Relaxed structures from a DFT study of an adatom of Ti on free-standing monolayer 2H-MoSe2

They can include metastable forms and reference structures, such as a clean host or a free molecule. Learned potentials proposed many of the starting structures, and made any amorphous part.

A slab (Mo36Se72Ti, charge +2, net moment 2 μB), relaxed in r2SCAN+rVV10:
109
Lattice="19.822 0 0 -9.911 17.1663 0 0 0 19" pbc="T T F"
Se 6.607 1.912 7.046
Se 9.911 1.911 7.033
Se 13.216 1.912 7.046
Se 4.96 4.765 7.046
Se 8.261 4.769 7.031
Se 11.562 4.769 7.032
Se 14.863 4.765 7.046
Se -3.307 7.625 7.036
Se 0 7.617 7.042
Se 3.307 7.625 7.036
Se 6.611 7.627 7.033
Se 9.911 7.627 7.032
Se 13.211 7.627 7.033
Se -4.96 10.489 7.036
Se -1.654 10.489 7.032
Se 1.655 10.489 7.032
Se 4.961 10.489 7.036
Se 8.264 10.488 7.046
Se 11.558 10.488 7.046
Se -3.313 13.357 7.042
Se 0 13.354 7.032
Se 3.314 13.357 7.042
Se -1.653 16.217 7.036
Se 1.654 16.217 7.036
Se 0 1.904 7.113
Se 3.307 1.909 7.071
Se 16.515 1.909 7.071
Se -1.658 4.757 7.062
Se 1.658 4.757 7.062
Se 9.911 13.347 7.071
Se -6.619 13.351 7.062
Se 6.62 13.351 7.062
Se -8.262 16.214 7.113
Se -4.962 16.223 7.062
Se 4.962 16.223 7.062
Se 8.262 16.214 7.113
Mo 3.326 0.02 8.747
Mo 6.617 0.005 8.706
Mo 9.911 0.004 8.693
Mo 13.205 0.005 8.706
Mo 16.496 0.02 8.747
Mo 1.681 2.87 8.747
Mo 4.966 2.867 8.719
Mo 8.264 2.866 8.696
Mo 11.559 2.866 8.696
Mo 14.856 2.867 8.719
Mo 18.141 2.87 8.747
Mo 0 5.716 8.714
Mo 3.314 5.727 8.706
Mo 6.614 5.723 8.696
Mo 9.911 5.722 8.691
Mo 13.208 5.723 8.696
Mo 16.509 5.727 8.706
Mo -1.654 8.581 8.694
Mo 1.655 8.581 8.694
Mo 4.96 8.58 8.693
Mo 8.261 8.576 8.696
Mo 11.561 8.576 8.696
Mo 14.863 8.58 8.693
Mo -3.306 11.442 8.694
Mo 0 11.444 8.689
Mo 3.307 11.442 8.694
Mo 6.608 11.433 8.706
Mo 9.911 11.431 8.72
Mo 13.215 11.433 8.707
Mo -4.96 14.307 8.714
Mo -1.652 14.308 8.694
Mo 1.652 14.308 8.694
Mo 4.96 14.307 8.714
Mo 8.266 14.275 8.747
Mo 11.556 14.275 8.747
Mo 0 0 8.772
Se -1.65 10.491 10.349
Se 1.65 10.491 10.349
Se 0 13.349 10.349
Se 3.342 1.929 10.401
Se 6.631 1.913 10.366
Se 9.911 1.91 10.354
Se 13.192 1.913 10.366
Se 16.48 1.929 10.401
Se 0 1.975 10.397
Se -1.67 4.804 10.378
Se 1.67 4.804 10.378
Se 4.973 4.785 10.366
Se 8.266 4.772 10.354
Se 11.557 4.772 10.354
Se 14.85 4.785 10.366
Se -3.309 7.64 10.356
Se 0 7.639 10.357
Se 3.309 7.64 10.356
Se 6.61 7.628 10.354
Se 9.911 7.621 10.354
Se 13.212 7.628 10.354
Se -4.948 10.48 10.357
Se 4.949 10.48 10.356
Se 8.253 10.467 10.366
Se 11.569 10.467 10.366
Se -6.585 13.317 10.378
Se -3.295 13.346 10.357
Se 3.295 13.346 10.357
Se 6.585 13.317 10.378
Se 9.911 13.307 10.401
Se -8.2 16.178 10.396
Se -4.915 16.21 10.378
Se -1.639 16.211 10.356
Se 1.64 16.211 10.356
Se 4.915 16.21 10.378
Se 8.201 16.178 10.396
Ti 0 0 11.969

A slab (Mo36Se72Ti), relaxed in r2SCAN+rVV10:
109
Lattice="19.822 0 0 -9.911 17.1663 0 0 0 19" pbc="T T F"
Se 3.297 1.905 7.083
Se 6.607 1.903 7.081
Se 9.913 1.903 7.081
Se 13.222 1.905 7.084
Se 16.521 1.95 7.059
Se -0.002 1.95 7.059
Se -1.652 4.779 7.084
Se 1.661 4.768 7.084
Se 4.958 4.77 7.078
Se 8.259 4.77 7.078
Se 11.561 4.77 7.078
Se 14.858 4.768 7.085
Se -3.307 7.634 7.083
Se 0.004 7.634 7.083
Se 3.309 7.638 7.083
Se 6.61 7.638 7.088
Se 9.908 7.638 7.088
Se 13.21 7.638 7.083
Se -4.961 10.496 7.094
Se -1.651 10.492 7.086
Se 1.658 10.496 7.094
Se 4.967 10.51 7.106
Se 8.259 10.506 7.111
Se 11.552 10.51 7.105
Se -6.62 13.35 7.109
Se 3.317 13.35 7.109
Se -3.306 13.351 7.09
Se 0.003 13.351 7.09
Se -8.246 16.167 7.077
Se -4.956 16.206 7.09
Se -1.651 16.21 7.087
Se 1.653 16.206 7.091
Se 4.942 16.167 7.078
Se 6.681 13.408 7.227
Se 9.837 13.408 7.227
Se 8.259 16.182 7.162
Mo 0.023 0.052 8.682
Mo 16.496 0.052 8.682
Mo -1.651 2.882 8.742
Mo 1.657 2.862 8.743
Mo 4.956 2.862 8.736
Mo 8.259 2.862 8.735
Mo 11.563 2.862 8.737
Mo 14.861 2.862 8.743
Mo -3.307 5.725 8.74
Mo 0.004 5.725 8.74
Mo 3.31 5.728 8.738
Mo 6.608 5.722 8.737
Mo 9.911 5.722 8.737
Mo 13.208 5.728 8.738
Mo -4.957 8.583 8.743
Mo -1.652 8.583 8.741
Mo 1.654 8.583 8.744
Mo 4.956 8.585 8.747
Mo 11.563 8.585 8.747
Mo -3.302 11.443 8.747
Mo -0.001 11.443 8.747
Mo -1.652 14.304 8.745
Mo -6.614 17.164 8.738
Mo -3.305 17.165 8.743
Mo 0.002 17.165 8.744
Mo 3.311 17.164 8.739
Mo 8.259 8.583 8.753
Mo -6.604 11.444 8.762
Mo 3.301 11.444 8.763
Mo 6.61 11.426 8.785
Mo 9.909 11.426 8.785
Mo -8.242 14.3 8.794
Mo -4.953 14.302 8.752
Mo 1.65 14.302 8.753
Mo 4.939 14.3 8.795
Mo 8.259 14.402 8.991
Se 3.316 1.904 10.394
Se 6.609 1.91 10.393
Se 9.91 1.91 10.394
Se 13.203 1.904 10.395
Se -1.651 4.787 10.398
Se 1.664 4.779 10.393
Se 4.959 4.768 10.394
Se 8.259 4.767 10.393
Se 11.559 4.769 10.395
Se 14.855 4.779 10.393
Se -3.305 7.631 10.399
Se 0.002 7.631 10.399
Se 3.305 7.629 10.4
Se 6.606 7.621 10.401
Se 9.913 7.622 10.401
Se 13.214 7.629 10.4
Se -4.947 10.485 10.408
Se -1.652 10.487 10.402
Se 1.644 10.485 10.408
Se 4.941 10.473 10.424
Se 8.26 10.467 10.44
Se 11.578 10.473 10.424
Se -6.579 13.345 10.432
Se 3.276 13.345 10.433
Se -3.298 13.35 10.405
Se -0.006 13.35 10.405
Se -8.302 16.233 10.4
Se -4.963 16.216 10.403
Se -1.652 16.213 10.401
Se 1.66 16.216 10.403
Se 4.999 16.233 10.401
Se 0.002 1.95 10.454
Se 16.517 1.95 10.454
Se 6.529 13.297 10.474
Se 9.99 13.297 10.473
Ti 8.259 17.164 10.697
Se 8.261 15.265 11.941

A slab (Mo36Se72Ti, charge +1, net moment 3 μB), relaxed in r2SCAN+rVV10:
109
Lattice="19.822 0 0 -9.911 17.1663 0 0 0 19" pbc="T T F"
Se 3.302 1.906 7.046
Se 6.603 1.91 7.019
Se 9.911 1.909 7.007
Se 13.219 1.91 7.02
Se 16.519 1.907 7.047
Se -1.653 4.753 7.038
Se 1.653 4.753 7.038
Se 4.956 4.763 7.02
Se 8.26 4.768 7.006
Se 11.563 4.768 7.006
Se 14.866 4.763 7.02
Se -3.305 7.625 7.009
Se 0 7.618 7.015
Se 3.305 7.625 7.009
Se 6.61 7.628 7.007
Se 9.911 7.628 7.006
Se 13.212 7.628 7.007
Se -4.96 10.491 7.009
Se -1.654 10.489 7.005
Se 1.654 10.489 7.005
Se 4.96 10.491 7.009
Se 8.264 10.492 7.02
Se 11.558 10.492 7.02
Se -6.62 13.357 7.038
Se -3.313 13.357 7.015
Se 0.001 13.354 7.005
Se 3.314 13.357 7.015
Se 6.622 13.359 7.039
Se 9.91 13.351 7.047
Se -4.968 16.22 7.038
Se -1.654 16.215 7.009
Se 1.655 16.215 7.009
Se 4.97 16.221 7.039
Se 0 1.878 7.11
Se -8.285 16.226 7.109
Se 8.285 16.228 7.111
Mo 3.322 0.022 8.721
Mo 6.616 0.003 8.678
Mo 9.911 0.002 8.665
Mo 13.207 0.003 8.679
Mo 16.501 0.023 8.721
Mo 1.68 2.865 8.721
Mo 4.963 2.865 8.692
Mo 8.263 2.864 8.668
Mo 11.56 2.864 8.668
Mo 14.859 2.866 8.692
Mo 18.14 2.865 8.72
Mo 0 5.72 8.689
Mo 3.311 5.727 8.678
Mo 6.612 5.723 8.668
Mo 9.911 5.721 8.663
Mo 13.21 5.723 8.668
Mo 16.511 5.727 8.678
Mo -1.653 8.582 8.666
Mo 1.653 8.582 8.666
Mo 4.958 8.581 8.665
Mo 8.261 8.578 8.668
Mo 11.561 8.578 8.668
Mo 14.865 8.582 8.665
Mo -3.305 11.443 8.666
Mo 0 11.444 8.661
Mo 3.305 11.443 8.666
Mo 6.607 11.435 8.678
Mo 9.912 11.434 8.692
Mo 13.216 11.434 8.678
Mo -4.956 14.305 8.689
Mo -1.651 14.306 8.666
Mo 1.652 14.306 8.666
Mo 4.957 14.306 8.69
Mo 8.271 14.278 8.722
Mo 11.552 14.276 8.72
Mo 0.001 -0.001 8.807
Se 6.627 1.912 10.337
Se 9.911 1.908 10.325
Se 13.196 1.912 10.337
Se 4.969 4.782 10.336
Se 8.264 4.771 10.325
Se 11.558 4.771 10.325
Se 14.853 4.783 10.337
Se -3.307 7.639 10.327
Se 0 7.641 10.33
Se 3.308 7.639 10.327
Se 6.609 7.628 10.325
Se 9.911 7.623 10.325
Se 13.213 7.628 10.325
Se -4.949 10.482 10.327
Se -1.65 10.491 10.321
Se 1.65 10.491 10.321
Se 4.949 10.482 10.327
Se 8.254 10.471 10.337
Se 11.569 10.471 10.337
Se -3.293 13.345 10.33
Se 0 13.349 10.321
Se 3.294 13.345 10.33
Se -1.641 16.21 10.327
Se 1.642 16.21 10.327
Se 3.336 1.925 10.38
Se 16.485 1.927 10.38
Se 0.001 1.999 10.406
Se -1.669 4.801 10.351
Se 1.668 4.801 10.351
Se -6.587 13.32 10.351
Se 6.587 13.32 10.352
Se 9.912 13.313 10.38
Se -8.179 16.167 10.404
Se -4.918 16.21 10.351
Se 4.919 16.21 10.351
Se 8.176 16.165 10.419
Ti 0.015 0.006 11.995

A slab (Mo36Se72Ti, charge +1, net moment 1 μB), relaxed in r2SCAN+rVV10:
109
Lattice="19.822 0 0 -9.911 17.1663 0 0 0 19" pbc="T T F"
Se 0 1.946 7.122
Se 3.295 1.906 7.109
Se 6.599 1.908 7.082
Se 9.911 1.907 7.067
Se 13.224 1.908 7.082
Se 16.527 1.906 7.11
Se -1.658 4.772 7.094
Se 1.658 4.772 7.094
Se 4.955 4.762 7.077
Se 8.259 4.763 7.064
Se 11.564 4.762 7.064
Se 14.868 4.762 7.077
Se -3.305 7.632 7.064
Se 0 7.629 7.07
Se 3.306 7.632 7.064
Se 6.607 7.622 7.062
Se 9.911 7.62 7.06
Se 13.216 7.622 7.062
Se -4.957 10.49 7.063
Se -1.654 10.495 7.062
Se 1.654 10.495 7.062
Se 4.957 10.49 7.063
Se 8.258 10.478 7.07
Se 11.564 10.479 7.071
Se -6.616 13.346 7.081
Se 6.616 13.346 7.081
Se 9.911 13.323 7.085
Se -3.315 13.36 7.075
Se 0 13.359 7.064
Se 3.316 13.36 7.075
Se -4.977 16.223 7.098
Se -1.657 16.217 7.071
Se 1.658 16.217 7.071
Se 4.978 16.224 7.098
Se -8.296 16.211 7.167
Se 8.295 16.21 7.167
Mo 6.61 0.001 8.74
Mo 9.911 0.002 8.726
Mo 13.213 0.002 8.74
Mo 8.262 2.861 8.728
Mo 11.561 2.861 8.728
Mo -3.314 5.738 8.735
Mo 0 5.735 8.744
Mo 3.314 5.738 8.735
Mo 6.611 5.719 8.725
Mo 9.911 5.717 8.72
Mo 13.212 5.719 8.725
Mo -4.957 8.583 8.721
Mo -1.654 8.589 8.722
Mo 1.654 8.589 8.722
Mo 4.957 8.582 8.72
Mo 8.259 8.569 8.721
Mo 11.564 8.569 8.721
Mo -6.602 11.432 8.731
Mo -3.306 11.444 8.723
Mo 0 11.449 8.719
Mo 3.306 11.444 8.723
Mo 6.603 11.432 8.731
Mo 9.911 11.415 8.739
Mo -4.965 14.306 8.746
Mo -1.652 14.308 8.726
Mo 1.653 14.308 8.726
Mo 4.965 14.305 8.746
Mo 3.315 0.017 8.784
Mo 16.508 0.017 8.785
Mo -0.001 0.103 8.81
Mo -1.669 2.888 8.78
Mo 1.669 2.888 8.779
Mo 4.956 2.867 8.752
Mo 14.866 2.867 8.752
Mo 8.273 14.228 8.76
Mo 11.549 14.228 8.76
Se 3.326 1.927 10.432
Se 6.622 1.911 10.396
Se 9.911 1.907 10.386
Se 13.2 1.911 10.396
Se 16.496 1.928 10.433
Se -1.672 4.824 10.408
Se 1.672 4.823 10.407
Se 4.967 4.785 10.396
Se 8.264 4.769 10.383
Se 11.559 4.769 10.383
Se 14.855 4.786 10.396
Se -3.309 7.649 10.385
Se 3.309 7.648 10.385
Se 6.608 7.625 10.38
Se 9.911 7.619 10.379
Se 13.215 7.626 10.38
Se 0 7.652 10.387
Se -4.949 10.482 10.384
Se -1.65 10.497 10.378
Se 1.651 10.497 10.378
Se 4.95 10.482 10.383
Se 8.251 10.46 10.387
Se 11.571 10.46 10.387
Se -6.591 13.315 10.41
Se -3.299 13.347 10.386
Se 3.299 13.347 10.386
Se 6.591 13.314 10.409
Se 9.911 13.281 10.424
Se 0 13.352 10.381
Se -8.215 16.159 10.438
Se -4.928 16.207 10.411
Se -1.643 16.21 10.388
Se 1.644 16.21 10.388
Se 4.928 16.207 10.411
Se 8.213 16.157 10.442
Se 0 2.054 10.47
Ti -0.001 0.052 11.94

A slab (Mo36Se72Ti, charge +1, net moment 3 μB), relaxed in r2SCAN+rVV10:
109
Lattice="19.822 0 0 -9.911 17.1663 0 0 0 19" pbc="T T F"
Se 6.606 1.899 7.21
Se 9.914 1.899 7.21
Se 4.951 4.765 7.206
Se 8.26 4.765 7.189
Se 11.568 4.765 7.206
Se -3.296 7.608 7.25
Se 3.297 7.631 7.21
Se 6.605 7.631 7.189
Se 9.915 7.631 7.189
Se 13.223 7.631 7.21
Se -4.952 10.492 7.225
Se -1.651 10.483 7.232
Se 1.65 10.492 7.224
Se 4.951 10.496 7.211
Se 8.26 10.496 7.206
Se 11.569 10.496 7.21
Se -3.309 13.355 7.232
Se 0.007 13.355 7.233
Se 3.319 13.368 7.25
Se -1.651 16.209 7.224
Se 1.675 16.217 7.25
Se 3.298 1.898 7.256
Se 13.222 1.898 7.256
Se -1.651 4.71 7.343
Se 1.642 4.767 7.256
Se 14.878 4.767 7.256
Se -0.006 7.608 7.25
Se -6.621 13.368 7.25
Se 6.604 13.361 7.256
Se 9.916 13.361 7.256
Se -8.309 16.242 7.343
Se -4.977 16.217 7.25
Se 5.007 16.242 7.343
Se -0.02 1.895 7.404
Se 16.54 1.895 7.403
Se 8.26 16.237 7.404
Mo 6.613 5.725 8.849
Mo 9.907 5.725 8.849
Mo 8.26 8.577 8.849
Mo 3.314 0.005 8.941
Mo 6.611 0.002 8.884
Mo 9.909 0.001 8.884
Mo 13.206 0.005 8.941
Mo 1.712 2.895 8.939
Mo 4.975 2.867 8.879
Mo 8.26 2.863 8.858
Mo 11.545 2.867 8.879
Mo 14.808 2.895 8.939
Mo 0.011 5.727 8.941
Mo 3.319 5.735 8.879
Mo 13.201 5.735 8.879
Mo 16.509 5.727 8.941
Mo -4.958 8.584 8.884
Mo -1.651 8.583 8.901
Mo 1.656 8.585 8.884
Mo 4.959 8.582 8.858
Mo 11.561 8.582 8.858
Mo -6.607 11.441 8.884
Mo -3.303 11.444 8.886
Mo 0.001 11.444 8.886
Mo 3.304 11.441 8.884
Mo 6.604 11.425 8.88
Mo 9.916 11.425 8.88
Mo 8.26 14.237 8.939
Mo -4.955 14.305 8.901
Mo -1.651 14.305 8.886
Mo 1.653 14.305 8.901
Mo 4.956 14.294 8.941
Mo 11.564 14.294 8.941
Mo 16.524 0.003 9.074
Mo 19.818 0.002 9.074
Mo 18.171 2.856 9.074
Se 6.629 1.916 10.531
Se 9.89 1.916 10.531
Se 4.984 4.784 10.525
Se 8.26 4.776 10.508
Se 11.536 4.784 10.525
Se 3.323 7.643 10.531
Se 6.615 7.626 10.509
Se 9.905 7.626 10.508
Se 13.197 7.643 10.531
Se -4.956 10.49 10.542
Se -1.651 10.498 10.548
Se 1.654 10.49 10.542
Se 4.953 10.467 10.531
Se 8.26 10.458 10.526
Se 11.566 10.467 10.531
Se -3.296 13.347 10.548
Se -0.006 13.348 10.548
Se -1.651 16.214 10.542
Se 3.382 1.927 10.579
Se 13.138 1.927 10.579
Se -1.651 4.834 10.635
Se 1.708 4.825 10.579
Se 14.811 4.825 10.579
Se -3.314 7.658 10.566
Se 0.012 7.658 10.566
Se -6.587 13.327 10.566
Se 3.285 13.327 10.566
Se 6.587 13.275 10.579
Se 9.933 13.275 10.579
Se -8.201 16.179 10.635
Se -4.924 16.208 10.566
Se 1.622 16.208 10.566
Se 4.899 16.179 10.635
Se 0.196 2.02 10.737
Se 16.324 2.02 10.737
Se 8.26 15.988 10.737
Ti 18.171 0.954 11.811

A slab (Mo36Se72Ti, charge +1, net moment 3 μB), relaxed in r2SCAN+rVV10:
109
Lattice="19.822 0 0 -9.911 17.1663 0 0 0 19" pbc="T T F"
Se 0.015 1.916 6.938
Se 3.308 1.915 6.944
Se 6.609 1.91 6.939
Se 9.911 1.91 6.939
Se 13.213 1.915 6.945
Se 16.505 1.917 6.939
Se -1.652 4.785 6.928
Se 1.66 4.768 6.946
Se 4.958 4.77 6.942
Se 8.26 4.77 6.94
Se 11.561 4.77 6.943
Se 14.859 4.769 6.946
Se -3.306 7.63 6.941
Se 0.003 7.63 6.941
Se 3.306 7.628 6.941
Se 6.609 7.628 6.939
Se 9.91 7.628 6.94
Se 13.213 7.629 6.94
Se -4.956 10.489 6.938
Se -1.651 10.49 6.937
Se 1.653 10.489 6.938
Se 4.957 10.488 6.939
Se 8.259 10.487 6.941
Se 11.562 10.487 6.939
Se -6.607 13.348 6.938
Se 3.305 13.349 6.938
Se 6.612 13.345 6.943
Se 9.908 13.344 6.943
Se -3.303 13.352 6.936
Se 0.002 13.352 6.936
Se -8.244 16.204 6.925
Se -4.954 16.215 6.939
Se -1.651 16.214 6.937
Se 1.651 16.215 6.938
Se 4.943 16.204 6.926
Se 8.26 16.197 6.936
Mo 3.304 0.002 8.598
Mo 6.609 0.002 8.596
Mo 9.91 0.002 8.596
Mo 13.216 0.001 8.597
Mo -1.65 2.885 8.574
Mo 1.668 2.869 8.612
Mo 4.961 2.863 8.602
Mo 8.26 2.863 8.598
Mo 11.559 2.862 8.602
Mo 14.852 2.871 8.613
Mo -3.305 5.722 8.6
Mo 0.001 5.721 8.6
Mo 3.308 5.725 8.603
Mo 6.61 5.723 8.599
Mo 9.91 5.723 8.6
Mo 13.211 5.726 8.603
Mo -1.651 8.583 8.597
Mo 1.655 8.583 8.598
Mo 4.958 8.582 8.598
Mo 8.259 8.581 8.599
Mo 11.561 8.582 8.598
Mo 14.864 8.583 8.598
Mo -3.303 11.444 8.595
Mo 0.001 11.444 8.595
Mo 3.305 11.442 8.597
Mo 6.607 11.439 8.6
Mo 9.912 11.438 8.6
Mo 13.214 11.442 8.596
Mo -8.259 14.304 8.596
Mo -4.955 14.305 8.594
Mo -1.651 14.306 8.594
Mo 1.653 14.306 8.594
Mo 4.958 14.305 8.596
Mo 8.261 14.287 8.61
Mo -9.889 17.154 8.572
Mo 6.588 17.154 8.572
Se -0.01 1.9 10.238
Se 16.531 1.901 10.238
Se 8.26 16.225 10.237
Se 3.32 1.907 10.261
Se 6.613 1.907 10.257
Se 9.906 1.906 10.257
Se 13.2 1.906 10.261
Se -1.652 4.773 10.255
Se 1.66 4.781 10.262
Se 4.962 4.771 10.26
Se 8.26 4.769 10.257
Se 11.558 4.771 10.26
Se 14.859 4.783 10.263
Se -3.305 7.633 10.255
Se 0.001 7.633 10.255
Se 3.307 7.634 10.258
Se 6.609 7.629 10.257
Se 9.91 7.629 10.257
Se 13.212 7.635 10.258
Se -4.954 10.492 10.254
Se -1.651 10.492 10.253
Se 1.652 10.492 10.254
Se 4.953 10.487 10.256
Se 8.259 10.484 10.258
Se 11.566 10.486 10.256
Se -6.605 13.349 10.253
Se 6.601 13.338 10.259
Se 9.92 13.338 10.259
Se -3.302 13.352 10.252
Se 0.001 13.352 10.252
Se 3.303 13.35 10.253
Se -8.253 16.209 10.252
Se -4.952 16.212 10.252
Se -1.651 16.211 10.253
Se 1.65 16.212 10.253
Se 4.953 16.209 10.252
Ti 18.17 0.95 12.075

A slab (Mo36Se72Ti, charge +2, net moment 2 μB), relaxed in HSE06:
109
Lattice="19.6876 0 0 -9.8438 17.05 0 0 0 19" pbc="T T F"
Se 6.561 1.898 7.035
Se 9.844 1.898 7.021
Se 13.127 1.898 7.035
Se 4.925 4.732 7.035
Se 8.204 4.736 7.02
Se 11.484 4.736 7.02
Se 14.763 4.732 7.035
Se -3.284 7.574 7.024
Se 0 7.566 7.03
Se 3.284 7.574 7.024
Se 6.566 7.576 7.021
Se 9.844 7.576 7.02
Se 13.122 7.576 7.021
Se -4.927 10.419 7.024
Se -1.643 10.418 7.02
Se 1.643 10.418 7.02
Se 4.927 10.419 7.024
Se 8.208 10.418 7.035
Se 11.48 10.418 7.035
Se -3.292 13.267 7.031
Se 0 13.264 7.02
Se 3.292 13.267 7.031
Se -1.642 16.107 7.024
Se 1.643 16.107 7.024
Se 0 1.889 7.109
Se 3.284 1.896 7.064
Se 16.404 1.896 7.064
Se -1.646 4.724 7.053
Se 1.646 4.724 7.053
Se -6.576 13.262 7.053
Se 6.576 13.262 7.053
Se 9.844 13.258 7.064
Se -8.208 16.105 7.109
Se -4.929 16.113 7.053
Se 4.93 16.113 7.053
Se 8.208 16.105 7.109
Mo 3.304 0.02 8.733
Mo 6.572 0.004 8.689
Mo 9.844 0.003 8.674
Mo 13.116 0.004 8.689
Mo 16.384 0.019 8.733
Mo 4.932 2.847 8.702
Mo 8.208 2.846 8.677
Mo 11.48 2.846 8.677
Mo 14.756 2.847 8.702
Mo 1.669 2.851 8.733
Mo 18.019 2.851 8.733
Mo 0 5.678 8.697
Mo 3.29 5.689 8.689
Mo 6.569 5.685 8.677
Mo 9.844 5.683 8.672
Mo 13.119 5.685 8.677
Mo 16.398 5.689 8.689
Mo -1.643 8.523 8.674
Mo 1.643 8.523 8.674
Mo 4.925 8.523 8.674
Mo 8.205 8.519 8.677
Mo 11.483 8.519 8.677
Mo 14.763 8.523 8.674
Mo -3.284 11.365 8.675
Mo 0 11.366 8.669
Mo 3.284 11.365 8.675
Mo 6.562 11.356 8.689
Mo 9.844 11.355 8.703
Mo 13.126 11.356 8.689
Mo -4.926 14.211 8.697
Mo -1.641 14.211 8.675
Mo 1.641 14.211 8.675
Mo 4.926 14.211 8.697
Mo 8.209 14.179 8.733
Mo 11.479 14.179 8.733
Mo 0 0 8.766
Se 6.587 1.9 10.34
Se 9.844 1.897 10.328
Se 13.101 1.9 10.34
Se 8.21 4.74 10.328
Se 11.478 4.74 10.328
Se 4.939 4.754 10.34
Se 14.749 4.754 10.34
Se -3.286 7.59 10.331
Se 0 7.589 10.331
Se 3.286 7.59 10.331
Se 6.565 7.576 10.328
Se 9.844 7.57 10.328
Se 13.123 7.576 10.328
Se -4.913 10.409 10.331
Se -1.638 10.42 10.323
Se 1.639 10.42 10.323
Se 4.914 10.409 10.331
Se 8.196 10.395 10.341
Se 11.492 10.395 10.341
Se -3.271 13.255 10.331
Se 0 13.258 10.323
Se 3.271 13.255 10.331
Se -1.627 16.101 10.331
Se 1.627 16.101 10.331
Se 3.321 1.917 10.378
Se 16.367 1.917 10.378
Se 0 1.966 10.374
Se -1.659 4.775 10.355
Se 1.659 4.775 10.355
Se -6.538 13.225 10.356
Se 6.538 13.226 10.355
Se 9.844 13.215 10.379
Se -8.141 16.067 10.374
Se -4.879 16.099 10.355
Se 4.879 16.099 10.355
Se 8.141 16.067 10.375
Ti 0 0 11.98

A slab (Mo36Se72Ti, charge +1, net moment 3 μB), relaxed in HSE06:
109
Lattice="19.6876 0 0 -9.8438 17.05 0 0 0 19" pbc="T T F"
Se 3.28 1.893 7.036
Se 6.559 1.897 7.007
Se 9.844 1.896 6.994
Se 13.129 1.897 7.007
Se 16.407 1.894 7.035
Se -1.642 4.72 7.026
Se 1.643 4.72 7.027
Se 4.923 4.732 7.007
Se 8.204 4.736 6.992
Se 11.485 4.736 6.992
Se 14.765 4.732 7.006
Se -3.282 7.575 6.996
Se 0.001 7.566 7.003
Se 3.283 7.574 6.996
Se 6.565 7.577 6.993
Se 9.844 7.577 6.992
Se 13.124 7.577 6.993
Se -4.925 10.421 6.996
Se -1.642 10.419 6.994
Se 1.643 10.419 6.994
Se 4.926 10.421 6.997
Se 8.207 10.421 7.006
Se 11.481 10.421 7.006
Se -6.577 13.268 7.026
Se -3.291 13.267 7.004
Se 0.001 13.264 6.994
Se 3.293 13.268 7.004
Se 6.579 13.269 7.027
Se 9.844 13.261 7.035
Se -4.936 16.112 7.028
Se -1.643 16.106 6.997
Se 1.645 16.106 6.997
Se 4.938 16.113 7.027
Se 0 1.861 7.102
Se -8.233 16.119 7.103
Se 8.235 16.12 7.104
Mo 9.844 0.002 8.645
Mo 8.207 2.845 8.648
Mo 11.481 2.845 8.647
Mo 6.568 5.685 8.647
Mo 9.844 5.683 8.643
Mo 13.121 5.685 8.647
Mo -4.923 8.524 8.645
Mo -1.642 8.525 8.647
Mo 1.643 8.525 8.647
Mo 4.924 8.524 8.645
Mo 8.205 8.52 8.647
Mo 11.484 8.52 8.647
Mo -3.282 11.366 8.647
Mo 0.001 11.367 8.643
Mo 3.283 11.366 8.647
Mo -1.64 14.21 8.647
Mo 1.641 14.21 8.647
Mo 3.301 0.024 8.705
Mo 6.572 0.003 8.659
Mo 13.118 0.003 8.659
Mo 16.388 0.025 8.704
Mo 1.672 2.848 8.704
Mo 4.931 2.847 8.672
Mo 14.757 2.847 8.671
Mo 18.015 2.848 8.702
Mo 0 5.681 8.67
Mo 3.289 5.69 8.659
Mo 16.4 5.69 8.658
Mo 6.562 11.358 8.659
Mo 9.844 11.356 8.671
Mo 13.127 11.358 8.658
Mo -4.924 14.21 8.671
Mo 4.925 14.21 8.671
Mo 8.216 14.179 8.703
Mo 11.473 14.177 8.702
Mo 0.001 0.002 8.802
Se 6.583 1.9 10.31
Se 9.844 1.896 10.298
Se 13.105 1.9 10.309
Se 8.209 4.739 10.297
Se 11.48 4.739 10.297
Se -1.658 4.771 10.325
Se 1.658 4.772 10.325
Se 4.937 4.752 10.309
Se 14.752 4.752 10.309
Se -3.285 7.589 10.301
Se 0 7.59 10.303
Se 3.286 7.589 10.301
Se 6.564 7.577 10.297
Se 9.844 7.572 10.297
Se 13.124 7.577 10.297
Se -4.914 10.411 10.301
Se -1.638 10.421 10.295
Se 1.639 10.421 10.295
Se 4.916 10.411 10.301
Se 8.198 10.399 10.309
Se 11.491 10.399 10.309
Se -6.541 13.229 10.325
Se 6.543 13.23 10.326
Se -3.271 13.255 10.304
Se 0.001 13.259 10.295
Se 3.272 13.255 10.304
Se -4.883 16.1 10.326
Se -1.629 16.101 10.301
Se 1.63 16.101 10.301
Se 4.885 16.101 10.326
Se 3.319 1.916 10.355
Se 16.369 1.917 10.355
Se 0 1.994 10.376
Se 9.844 13.216 10.355
Se -8.117 16.053 10.38
Se 8.117 16.052 10.389
Ti 0.01 0.013 12.008
